Relaxed structures: amorphous SiO2/HfO2 with an oxide layer of 50% Te and 50% V

Each slab has the added oxide between SiO2 below and HfO2 above. Learned potentials melted, quenched and relaxed it. DFT then relaxed only its middle, for up to 12 steps.

A slab (Hf24O114Si24Te4V4), relaxed in r2SCAN:
170
Lattice="10.5 0 0 0 10.5 0 0 0 30" pbc="T T F"
O 8.751 1.072 5.233
O 0.899 1.515 5.349
O 9.747 3.645 5.44
O 7.981 8.925 5.51
O 6.188 0.344 5.71
O 9.071 6.394 5.716
O 3.649 1.097 5.764
Si 9.928 2.061 5.82
Si 7.746 10.481 5.95
O 7.373 4.471 6.089
Si 8.949 4.845 6.222
Si 2.13 1.106 6.348
Si 8.864 7.868 6.391
O 10.311 8.581 6.471
Si 5.07 1.144 6.563
O 5.533 2.681 6.729
O 1.906 10.106 6.924
Si 6.373 3.944 7.239
O 9.815 1.931 7.449
O 2.064 2.247 7.481
O 8.029 0.079 7.555
O 5.334 5.141 7.58
Si 0.784 9.171 7.608
O 9.45 4.824 7.778
O 8.181 7.773 7.876
O 4.922 0.519 8.063
O 1.421 7.861 8.293
Si 9.256 0.728 8.388
O 7.304 3.575 8.533
O 10.433 10.126 8.62
O 3.167 4.187 8.73
Si 4.35 5.271 8.849
Si 2.384 2.801 8.944
O 3.718 6.763 8.928
Si 8.528 4.506 9.081
Si 7.856 7.463 9.425
Si 2.385 7.471 9.516
Si 4.785 0.975 9.632
O 3.465 1.889 9.723
O 7.974 5.889 9.659
O 8.812 1.328 9.805
O 1.084 2.971 9.83
O 6.226 1.58 10.025
O 5.215 4.823 10.129
O 6.375 7.782 10.081
O 2.795 8.857 10.199
O 9.285 3.887 10.349
O 8.913 8.296 10.334
O 1.643 6.582 10.642
Si 7.575 1.278 10.853
O 4.575 10.473 10.88
Si 0.152 3.431 11.043
Si 3.611 9.355 11.49
O 7.715 10.336 11.539
Si 4.921 4.843 11.712
Si 6.067 7.555 11.687
Si 8.538 8.976 11.766
O 3.359 5.095 11.922
O 0.771 4.6 11.995
Si 1.908 5.777 12.037
O 0.015 2.23 12.129
O 7.613 2.319 12.089
O 4.645 8.248 12.077
O 5.863 6.047 12.244
O 5.306 3.483 12.445
O 7.397 8.056 12.476
O 9.94 9.167 12.561
O 2.453 9.748 12.579
Si 6.472 2.669 13.183
O 1.809 6.612 13.381
V 0.903 9.654 13.445
O 2.589 2.493 13.51
O 5.825 1.322 13.826
Te 0.853 2.594 13.866
O 0.56 0.669 14.142
O 7.159 3.563 14.339
O 1.042 8.744 14.78
O 4.78 9.505 14.859
Te 5.359 7.523 15.143
O 10.478 6.245 15.185
O 8.086 7.616 15.179
V 1.811 6.486 15.286
O 3.572 7.177 15.28
Te 5.236 0.676 15.537
O 2.183 5.006 15.679
O 5.669 5.435 15.778
V 6.832 4.261 15.93
Si 9.081 6.535 15.895
O 6.951 0.175 16.03
O 8.342 5.111 16.278
O 9.803 9.937 16.442
Hf 8.006 9.079 16.649
O 1.984 10.324 16.777
O 6.231 3.01 16.877
O 1.723 7.54 16.903
O 6.004 7.978 16.889
V 0.858 9.208 16.867
O 9.365 7.434 17.223
O 7.734 8.992 18.645
O 4.621 0.956 18.694
O 0.613 8.976 18.667
O 0.575 3.666 18.849
O 4.102 8.813 18.811
O 7.741 1.184 18.908
O 4.163 3.535 18.933
O 7.757 3.69 18.895
O 4.142 6.337 18.861
O 0.472 1.163 18.965
O 7.604 6.484 19.032
Te 2.311 2.522 19.076
Hf 5.974 2.457 19.119
O 0.621 6.472 19.085
Hf 2.444 7.605 19.132
Hf 5.809 7.641 19.093
Hf 9.373 7.587 19.27
Hf 9.371 2.473 19.351
Hf 4.223 10.288 20.249
Hf 4.186 5.006 20.407
Hf 7.628 5.023 20.436
Hf 0.636 10.288 20.393
Hf 7.651 10.328 20.385
Hf 0.619 5.039 20.457
O 2.341 9.148 20.517
O 5.961 9.121 20.495
O 2.349 3.826 20.567
O 5.926 3.877 20.642
O 9.414 9.149 20.587
O 2.49 1.217 20.665
O 9.413 3.885 20.79
O 2.457 6.375 20.844
O 5.823 6.414 20.839
O 5.955 1.174 20.854
O 9.363 1.172 20.928
O 9.375 6.381 20.912
O 0.654 0.026 22.532
O 4.155 0.021 22.53
O 7.659 0.02 22.531
O 0.662 5.277 22.538
O 4.154 5.269 22.535
O 7.655 5.271 22.533
O 4.156 2.547 22.727
O 7.658 2.547 22.727
O 0.657 2.554 22.724
O 0.658 7.803 22.726
O 4.157 7.796 22.729
O 7.658 7.797 22.727
Hf 2.404 1.436 23.013
Hf 5.906 1.434 23.014
Hf 9.409 1.435 23.016
Hf 2.406 6.684 23.021
Hf 5.907 6.683 23.018
Hf 9.409 6.686 23.017
Hf 0.658 4.02 24.119
Hf 4.156 4.019 24.118
Hf 7.657 4.018 24.116
Hf 0.658 9.272 24.117
Hf 4.158 9.27 24.115
Hf 7.659 9.27 24.116
O 2.405 0.065 24.485
O 5.907 0.062 24.487
O 9.405 0.063 24.491
O 2.405 2.87 24.542
O 5.907 2.87 24.541
O 9.409 2.871 24.544
O 2.407 5.313 24.497
O 5.905 5.312 24.491
O 9.404 5.312 24.488
O 2.407 8.124 24.545
O 5.908 8.121 24.541
O 9.409 8.121 24.544

A slab (Hf24O114Si24Te4V4), relaxed in r2SCAN:
170
Lattice="10.5 0 0 0 10.5 0 0 0 31" pbc="T T F"
O 8.5 3.417 5.353
O 6.526 1.433 5.871
Si 7.221 2.867 6.272
O 3.839 0.305 6.441
O 5.876 3.805 6.485
Si 9.366 3.855 6.742
Si 5.399 0.698 6.837
O 9.153 5.465 6.894
O 0.466 3.497 6.962
O 6.089 9.77 7.105
O 1.533 9.385 7.292
Si 2.679 0.043 7.588
O 8.234 2.994 7.624
O 3.312 3.668 7.585
O 7.688 7.738 7.683
O 1.906 1.447 7.82
Si 4.943 3.433 7.796
Si 1.785 3.06 7.887
O 5.182 1.82 8.027
Si 8.811 6.591 8.015
O 10.291 7.312 8.207
Si 6.584 8.789 8.272
Si 1.046 8.331 8.471
O 2.461 7.602 8.914
O 5.242 8.067 8.895
O 3.459 9.999 8.934
O 5.672 4.279 8.975
O 8.081 5.749 9.213
O 7.314 9.8 9.321
O 1.367 3.552 9.383
Si 3.756 8.474 9.466
O 0.505 9.265 9.685
Si 6.979 4.741 9.871
O 7.727 3.438 10.431
Si 0.75 3.503 10.834
Si 7.735 9.899 10.887
O 8.118 0.928 11.047
O 0.096 4.979 10.992
O 10.099 2.443 11.126
O 6.447 5.583 11.148
O 3.674 8.547 11.052
O 8.934 8.848 11.142
Si 0.037 8.954 11.236
Si 8.499 2.43 11.405
O 0.686 7.502 11.53
O 2.028 3.196 11.789
O 4.063 4.929 11.912
O 6.671 9.55 12.046
Si 0.442 6.045 12.129
Si 5.424 5.688 12.362
O 0.332 9.937 12.546
Si 3.995 8.355 12.608
Si 2.815 4.29 12.704
O 5.162 7.237 12.707
O 8.116 2.755 12.94
O 1.685 5.432 12.95
O 9.619 6.129 13.093
O 4.518 9.711 13.331
O 2.681 7.906 13.401
Si 6.116 9.935 13.529
O 6.022 4.992 13.736
O 6.366 0.98 13.91
O 3.395 3.372 13.937
O 8.87 0.537 14.019
Si 10.096 9.991 14.056
Si 7.786 1.762 14.197
O 0.79 2.906 14.329
Te 2.354 1.741 14.413
O 9.649 8.477 14.396
O 3.606 5.868 14.583
V 9.684 6.631 14.734
O 6.649 8.96 14.717
O 0.888 6.898 15.127
V 2.579 7.378 15.123
O 0.595 0.167 15.233
O 8.039 6.748 15.294
Te 5.081 5.088 15.401
O 9.827 4.92 15.462
O 7.71 2.596 15.554
Si 6.88 7.794 15.805
O 2.982 8.733 15.834
O 5.561 6.844 15.932
Te 0.695 3.737 16.124
O 2.492 2.072 16.19
O 10.143 2.281 16.711
Si 10.453 0.624 16.784
O 9.134 10.216 16.849
O 2.753 6.427 16.904
O 5.561 2.989 17.178
V 7.166 2.933 17.33
O 7.287 8.234 17.281
O 0.323 8.033 17.376
V 1.444 6.842 17.906
O 0.768 0.359 18.119
O 7.605 4.444 18.09
O 0.522 5.449 18.114
Hf 9.042 8.611 18.064
O 7.537 1.559 18.284
O 9.174 6.986 19.594
O 1.863 7.174 19.551
O 8.961 9.565 19.774
O 5.88 6.863 19.91
O 2.441 1.748 19.961
O 5.652 1.711 20.036
O 5.76 4.406 19.983
O 5.781 9.725 20.013
Hf 0.75 0.603 20.149
Hf 7.459 0.661 20.141
O 9.398 1.509 20.126
O 9.338 4.378 20.103
O 2.129 4.533 20.098
Hf 7.593 5.525 20.067
Te 4.269 5.717 20.133
O 2.416 9.726 20.053
Hf 0.439 5.605 20.312
Hf 4.062 0.529 20.47
O 3.933 7.204 21.432
Hf 5.866 8.356 21.446
Hf 9.347 2.972 21.55
Hf 2.3 3.13 21.507
Hf 5.79 3.07 21.538
Hf 9.194 8.335 21.464
Hf 2.184 8.376 21.465
O 7.595 7.149 21.622
O 0.457 7.183 21.643
O 7.518 1.957 21.715
O 0.662 1.966 21.754
O 4.102 4.587 21.842
O 0.474 9.733 21.797
O 4.027 1.976 21.924
O 7.498 4.484 21.881
O 7.556 9.718 21.928
O 0.499 4.465 22.025
O 4.06 9.68 22.001
O 2.28 3.351 23.614
O 5.777 3.355 23.616
O 9.283 3.359 23.612
O 2.282 8.603 23.605
O 5.781 8.607 23.609
O 9.281 8.608 23.613
O 2.283 0.63 23.807
O 5.783 0.634 23.802
O 9.283 0.635 23.799
O 2.281 5.877 23.801
O 5.783 5.881 23.804
O 9.28 5.886 23.81
Hf 0.528 4.766 24.096
Hf 4.031 4.762 24.095
Hf 7.532 4.769 24.097
Hf 0.532 10.017 24.091
Hf 4.033 10.016 24.091
Hf 7.533 10.018 24.092
Hf 2.282 2.1 25.198
Hf 5.783 2.1 25.197
Hf 9.283 2.102 25.194
Hf 2.283 7.35 25.189
Hf 5.782 7.353 25.192
Hf 9.282 7.356 25.198
O 0.53 0.952 25.62
O 4.035 0.953 25.619
O 7.533 0.952 25.62
O 0.528 3.394 25.57
O 4.027 3.395 25.574
O 7.534 3.394 25.567
O 0.534 6.204 25.621
O 4.032 6.204 25.615
O 7.53 6.205 25.626
O 0.534 8.646 25.564
O 4.031 8.645 25.563
O 7.531 8.647 25.565

A slab (Hf24O114Si24Te4V4), relaxed in r2SCAN:
170
Lattice="10.5 0 0 0 10.5 0 0 0 30" pbc="T T F"
O 1.021 2.878 5.287
O 8.848 3.365 5.267
O 9.662 0.844 5.418
O 8.934 8.699 5.415
O 3.728 3.622 5.453
O 1.872 5.429 5.474
O 8.555 5.945 5.497
O 6.349 4.383 5.749
O 5.6 1.878 5.755
Si 10.038 2.383 5.807
Si 2.183 3.877 5.883
Si 7.954 4.515 6.013
O 3.03 7.819 6.101
Si 8.817 10.15 6.149
Si 5.149 3.364 6.201
Si 9.135 7.288 6.216
O 4.617 9.996 6.27
O 7.244 10.468 6.266
Si 1.817 6.752 6.429
O 0.26 7.228 6.394
Si 5.798 0.552 6.646
Si 4.233 8.568 6.936
O 5.679 7.827 7.131
O 10.024 2.492 7.435
O 2.139 3.711 7.504
O 8.171 4.303 7.629
O 8.223 7.359 7.575
O 9.385 9.998 7.651
O 4.959 3.397 7.829
O 2.187 6.271 7.941
O 5.723 0.973 8.228
Si 6.803 7.678 8.3
Si 9.48 3.697 8.377
O 1.15 9.013 8.448
O 0.044 4.913 8.48
Si 1.66 4.864 8.536
O 3.749 8.803 8.45
Si 10.202 9.527 8.932
Si 5.403 2.449 9.03
O 6.516 6.308 9.229
O 6.808 8.945 9.296
Si 2.482 9.009 9.401
O 10.414 0.441 9.712
O 9.295 2.913 9.802
O 6.493 3.467 9.777
O 4.101 2.508 10.034
O 2.146 4.444 9.987
O 9.544 8.474 9.979
O 7.83 0.749 10.143
Si 6.179 5.048 10.222
O 2.763 10.439 10.164
Si 9.305 1.398 10.386
O 4.581 5.068 10.516
Si 6.823 10.04 10.486
O 9.416 5.758 10.562
O 2.374 7.889 10.555
O 5.358 0.168 10.743
Si 3.488 3.898 10.685
V 9.631 7.165 11.232
Si 3.864 0.034 11.349
O 6.857 5.263 11.695
O 7.247 9.404 11.932
O 9.656 1.302 11.965
O 0.615 7.171 12.073
O 3.03 3.649 12.21
V 2.032 8.324 12.325
O 3.751 9.181 12.252
O 3.69 1.181 12.454
O 8.479 7.158 12.582
O 1.077 9.826 12.582
Si 7.176 6.265 12.908
Si 0.226 0.679 13.01
Si 2.822 2.345 13.131
O 5.926 7.32 13.127
O 1.286 1.87 13.278
Te 6.149 9.151 13.523
O 2.474 7.583 13.72
O 9.874 0.307 14.335
O 7.374 5.504 14.334
O 3.388 2.62 14.594
O 7.607 8.911 14.699
O 4.599 8.607 15.347
O 10.393 8.311 15.382
V 9.259 9.479 15.359
O 2.259 4.795 15.616
Te 2.756 8.922 15.66
Te 8.533 5.133 15.823
Si 3.328 3.529 15.914
O 4.814 4.151 16.112
O 7.307 4.005 16.647
O 2.635 7.307 16.765
Te 1.368 5.84 16.925
O 8.4 6.593 16.922
O 9.094 10.086 16.878
O 5.609 6.489 17.044
O 2.846 2.773 17.194
O 3.33 9.851 17.202
V 5.713 4.897 17.436
Hf 5.403 8.635 17.383
O 6.497 10.182 17.353
O 1.853 4.967 18.462
O 4.544 4.568 18.709
O 6.824 8.123 18.767
Hf 7.967 10.32 18.757
O 6.941 4.947 18.896
O 9.447 1.493 18.986
O 7.011 1.677 18.97
O 9.525 4.938 19.014
O 1.813 1.391 19.13
O 4.331 1.46 19.13
O 9.338 8.457 19.066
O 4.337 8.598 19.066
Hf 2.972 3.068 19.206
Hf 8.265 6.701 19.24
Hf 3.149 10.317 19.329
Hf 8.254 3.204 19.451
O 1.337 6.848 20.253
O 1.521 9.853 20.37
O 6.755 10.127 20.443
Hf 0.283 1.387 20.487
O 1.475 3.392 20.535
Hf 0.439 5.121 20.512
Hf 5.722 1.466 20.572
Hf 5.546 4.993 20.615
Hf 5.633 8.308 20.61
Hf 0.161 8.433 20.595
O 6.87 6.642 20.758
O 6.807 3.288 20.867
O 9.499 3.127 21.016
O 4.229 3.277 20.976
O 4.37 6.646 21.048
O 9.423 6.65 21.014
O 9.552 10.273 21.039
O 4.262 10.236 21.055
O 0.169 1.457 22.67
O 5.422 1.46 22.689
O 0.17 4.952 22.673
O 5.42 4.958 22.688
O 0.17 8.458 22.671
O 5.423 8.454 22.688
O 2.894 1.456 22.876
O 8.141 1.453 22.873
O 2.896 4.952 22.879
O 8.141 4.955 22.867
O 2.897 8.457 22.878
O 8.142 8.453 22.864
Hf 4.012 3.204 23.174
Hf 9.259 3.204 23.151
Hf 4.013 6.705 23.172
Hf 9.261 6.704 23.151
Hf 4.011 10.207 23.171
Hf 9.258 10.204 23.15
Hf 1.418 1.454 24.259
Hf 6.677 1.452 24.271
Hf 1.422 4.951 24.261
Hf 6.678 4.953 24.268
Hf 1.421 8.455 24.259
Hf 6.679 8.451 24.266
O 0.127 3.203 24.626
O 5.383 3.208 24.648
O 0.128 6.705 24.626
O 5.382 6.705 24.648
O 0.126 10.209 24.625
O 5.382 10.207 24.643
O 2.569 3.201 24.696
O 7.826 3.205 24.684
O 2.568 6.704 24.688
O 7.826 6.704 24.682
O 2.567 10.204 24.692
O 7.825 10.198 24.684

A slab (Hf24O114Si24Te4V4), relaxed in r2SCAN:
170
Lattice="10.5 0 0 0 10.5 0 0 0 30" pbc="T T F"
O 0.058 4.29 5.19
O 0.013 8.662 5.182
O 9.067 2.102 5.298
O 8.322 10.027 5.261
O 1.52 6.485 5.433
O 8.272 7.332 5.456
O 2.578 8.879 5.522
O 6.614 1.457 5.58
O 2.605 4.09 5.555
O 8.034 4.657 5.652
Si 9.034 8.709 5.832
Si 8.101 0.973 5.935
Si 9.26 3.594 5.859
Si 1.323 4.971 5.93
Si 1.286 8.006 5.91
O 4.821 10.1 5.945
O 4.25 2.17 6.039
O 4.728 7.453 6.076
Si 5.319 1.043 6.435
O 4.949 4.838 6.378
Si 3.943 8.838 6.372
Si 3.852 3.66 6.467
Si 8.076 6.075 6.459
Si 5.199 6.271 7.082
O 6.773 6.34 7.343
O 9.481 3.463 7.476
O 9.29 6.03 7.541
O 1.049 8.034 7.523
O 9.126 8.83 7.456
O 8.233 0.871 7.558
O 1.112 4.947 7.558
O 5.707 0.946 8.025
O 3.523 3.583 8.027
O 3.565 8.89 7.951
Si 10.117 4.784 8.18
O 4.507 6.543 8.529
Si 10.39 8.672 8.459
Si 7.152 0.854 8.777
O 1.491 1.993 8.804
O 0.294 10.15 8.97
Si 4.374 8.05 9.061
Si 2.522 3.183 9.219
O 5.92 8.436 9.381
O 7.488 2.381 9.459
O 9.468 4.508 9.648
O 10.118 7.694 9.729
Si 0.931 0.822 9.877
O 1.794 4.467 9.974
O 7.333 10.399 10.024
Si 8.109 3.703 10.233
O 6.909 4.807 10.404
O 3.526 8.065 10.402
Si 6.755 9.039 10.649
O 3.18 2.712 10.671
O 10.312 1.492 10.829
O 1.978 0.102 10.935
O 8.052 8.249 11.177
Te 5.087 5.033 11.252
Si 9.644 7.88 11.274
Si 2.227 3.865 11.476
O 8.687 3.294 11.697
Si 4.263 8.219 11.839
O 5.573 9.236 11.783
O 0.265 8.882 11.931
Si 10.032 2.504 12.095
O 5.038 6.795 12.129
O 0.907 3.398 12.26
O 3.26 4.738 12.319
O 9.685 6.641 12.346
Si 1.668 9.712 12.282
O 5.878 4.2 12.738
O 3.028 8.83 12.688
O 8.142 10.001 13.422
O 9.754 1.795 13.496
O 1.253 10.464 13.627
O 1.597 6.338 13.899
V 10.403 6.8 13.985
Hf 9.912 0.089 14.418
V 5.207 4.149 14.409
Te 6.712 9.689 14.595
O 4.351 2.817 14.744
O 4.282 5.634 14.666
O 10.199 8.355 14.824
O 6.198 0.943 14.981
Si 2.678 5.79 15.026
O 9.665 5.885 15.067
O 7.286 7.443 15.535
O 6.396 4.03 15.601
O 2.189 4.47 15.712
O 2.785 7.201 15.921
O 8.172 9.776 15.902
O 10.067 0.661 16.326
Hf 5.972 2.211 16.613
Hf 9.076 7.941 16.631
O 8.098 2.185 16.715
Te 2.196 2.608 16.767
Te 6.119 6.782 16.977
V 8.531 0.685 17.311
O 5.575 8.554 17.287
V 2.022 7.552 17.435
O 4.03 2.722 17.454
O 0.369 7.115 17.521
O 6.627 0.437 17.603
O 7.842 6.782 17.817
O 1.505 3.765 18.03
O 2.159 9.086 18.026
O 9.293 9.236 18.105
O 1.73 1.289 18.23
O 6.273 3.11 18.455
O 2.634 6.447 18.593
O 4.306 0.544 18.894
Hf 5.737 9.599 19.043
O 8.659 0.952 19.077
O 9.559 3.272 19.228
O 5.795 6.621 19.158
O 9.356 5.887 19.476
Hf 0.853 2.64 19.635
Hf 4.553 2.576 19.623
Hf 2.658 10.354 19.732
Hf 7.795 2.848 19.798
Hf 0.663 6.351 19.803
O 4.146 8.646 19.832
O 7.429 8.784 19.909
Hf 7.716 6.682 19.998
Hf 4.016 6.475 20.196
Hf 9.382 9.752 20.152
O 4.361 4.462 20.298
O 0.611 0.498 20.418
O 1.403 4.546 20.397
O 6.113 1.469 20.472
O 2.771 1.949 20.506
O 0.067 8.222 20.492
O 7.208 4.747 20.705
O 2.267 7.041 21.056
O 8.205 2.268 21.686
O 0.265 2.729 21.834
O 3.031 10.256 21.797
O 10.458 6.05 21.998
O 8.186 7.107 22.046
O 8.358 9.938 22.101
O 4.769 6.322 22.162
O 5.673 9.696 22.243
Hf 1.562 1.145 22.443
Hf 1.276 4.49 22.407
Hf 6.261 4.803 22.428
Hf 6.702 1.042 22.511
O 5.566 2.881 22.583
Hf 1.168 7.752 22.665
O 0.71 9.721 22.779
O 2.589 3.041 22.934
Hf 6.84 8.225 23.19
Hf 9.26 2.726 23.353
O 2.204 5.947 23.414
O 7.894 4.221 23.475
Hf 9.049 6.034 23.57
Hf 4.048 9.861 23.646
Hf 9.433 10.005 23.812
O 6.771 6.297 23.877
O 2.752 8.275 23.872
O 8.082 1.183 24.019
O 0.081 1.277 23.964
Hf 4.175 2.632 24.016
O 10.356 4.415 23.996
Hf 4.059 6.534 23.977
O 5.366 0.942 24.136
O 10.132 7.694 24.056
O 2.853 0.924 24.176
O 5.137 8.247 24.41
O 4.506 4.582 24.491
O 7.899 8.983 24.583

A slab (Hf24O114Si24Te4V4), relaxed in r2SCAN:
170
Lattice="10.5 0 0 0 10.5 0 0 0 30" pbc="T T F"
O 4.976 3.59 5.267
O 7.311 4.863 5.319
O 5.118 6.359 5.327
O 6.064 8.851 5.379
O 5.819 0.955 5.468
O 8.28 0.032 5.6
O 0.345 1.408 5.646
O 8.697 2.614 5.573
O 3.318 1.573 5.746
Si 5.746 4.946 5.784
Si 4.845 2.131 6.019
O 3.46 8.271 5.982
Si 6.719 10.214 6.004
Si 9.296 1.217 6.149
Si 8.514 4.124 6.131
O 9.864 5.05 6.077
Si 5.002 7.804 6.057
Si 1.825 1.175 6.323
O 1.703 10.051 6.329
O 1.164 7.209 6.534
Si 2.095 8.552 6.809
Si 0.31 5.913 7.108
O 5.679 4.941 7.416
O 5.481 2.404 7.529
O 1.847 2.175 7.611
O 7.958 3.794 7.628
O 6.62 9.999 7.641
O 5.318 7.782 7.657
O 9.252 0.925 7.779
O 1.253 4.799 7.841
Si 6.4 3.652 8.1
O 9.771 6.56 8.134
O 2.117 8.838 8.408
Si 1.799 3.466 8.59
Si 5.643 9.071 8.59
O 8.858 8.914 8.808
O 4.357 10.012 8.908
Si 8.939 0.052 9.107
O 3.279 3.967 9.064
Si 9.456 7.422 9.478
Si 2.87 9.795 9.482
O 6.35 3.731 9.663
O 0.826 2.88 9.758
O 2.246 0.712 9.921
O 7.663 0.684 9.93
O 10.226 0.332 10.049
O 6.222 8.591 10.025
Si 3.387 4.967 10.341
O 3.99 6.492 10.343
Si 0.87 1.403 10.441
O 8.469 6.51 10.44
O 0.3 7.421 10.465
O 1.825 5.196 10.706
O 2.965 8.975 10.829
Si 5.924 3.803 11.197
O 4.326 4.103 11.367
Si 7.262 1.055 11.478
Si 1.068 6.403 11.516
Si 3.567 7.645 11.451
O 6.267 2.318 11.733
Si 6.249 8.706 11.657
O 6.661 5.103 11.783
Si 7.829 6.219 11.941
O 0.736 1.684 12.032
O 6.533 10.234 12.079
O 8.611 1.446 12.23
O 2.317 7.103 12.313
O 7.338 7.722 12.317
O 4.857 8.131 12.278
O 0.24 5.669 12.637
Si 9.96 1.681 13.057
O 8.517 5.64 13.309
O 9.844 3.205 13.72
Te 2.735 4.275 13.805
O 10.113 0.536 14.144
V 9.953 4.891 14.14
O 4.022 5.551 14.228
O 3.387 2.814 14.752
O 1.175 4.835 14.816
Te 4.886 7.113 15.345
O 1.367 9.547 15.652
O 9.332 5.152 15.755
Te 0.502 0.67 15.94
O 3.159 7.417 16.018
O 4.229 9.807 16.372
O 8.408 2.569 16.685
O 5.076 5.862 16.741
O 9.363 0.089 16.762
Te 3.78 2.462 16.832
O 5.939 8.128 16.796
O 5.494 3.171 16.929
O 2.786 4.036 17.041
O 6.629 0.337 17.073
O 8.188 7.097 17.383
Hf 2.524 9.083 17.379
V 8.718 5.578 17.458
V 8.194 1.276 17.571
V 5.463 9.721 17.614
Hf 3.033 5.922 17.677
O 1.448 7.272 17.731
O 1.413 0.322 17.757
O 7.278 4.882 18.115
Hf 6.102 6.882 18.536
O 3.974 7.561 18.666
O 4.083 10.048 18.756
O 4.132 2.385 18.897
O 9.761 5.557 18.86
O 9.461 1.411 18.973
O 7.102 1.863 18.965
Hf 5.877 3.48 19.011
O 4.789 5.26 19.14
O 6.406 8.83 19.09
O 2.055 5.367 19.389
O 9.745 8.78 19.438
Hf 0.427 0.104 19.585
O 1.839 9.044 19.561
Hf 0.745 7.174 19.692
O 7.382 6.775 20.195
O 1.733 1.345 20.394
Hf 3.656 8.679 20.538
O 7.181 3.707 20.621
Hf 8.134 8.757 20.637
Hf 3.547 1.673 20.716
Hf 8.345 1.764 20.726
Hf 8.641 5.149 20.762
Hf 3.501 5.483 20.784
O 7.368 0.031 20.903
O 2.234 7.16 21.062
O 9.703 3.492 21.197
O 4.348 3.557 21.167
O 9.848 6.852 21.21
O 4.746 7.06 21.193
O 4.408 10.466 21.241
O 9.861 0.205 21.27
O 3.364 5.275 22.848
O 8.611 5.28 22.848
O 3.361 8.791 22.845
O 8.61 8.79 22.844
O 3.361 1.782 22.853
O 8.612 1.778 22.852
O 5.887 1.777 23.042
O 0.634 5.277 23.045
O 5.885 5.273 23.049
O 0.634 8.782 23.042
O 5.883 8.777 23.045
O 0.637 1.78 23.052
Hf 4.768 0.027 23.334
Hf 10.018 0.03 23.337
Hf 4.768 3.524 23.339
Hf 10.02 3.527 23.34
Hf 4.774 7.025 23.335
Hf 10.021 7.03 23.332
Hf 2.105 1.778 24.439
Hf 7.352 1.774 24.434
Hf 2.106 5.277 24.431
Hf 7.356 5.274 24.433
Hf 2.105 8.782 24.429
Hf 7.356 8.779 24.431
O 3.394 0.03 24.807
O 8.643 0.027 24.809
O 3.396 3.529 24.811
O 8.644 3.529 24.808
O 3.398 7.031 24.801
O 8.648 7.031 24.801
O 0.952 0.027 24.863
O 6.201 0.027 24.86
O 0.956 3.531 24.866
O 6.204 3.523 24.864
O 0.959 7.03 24.854
O 6.209 7.025 24.86
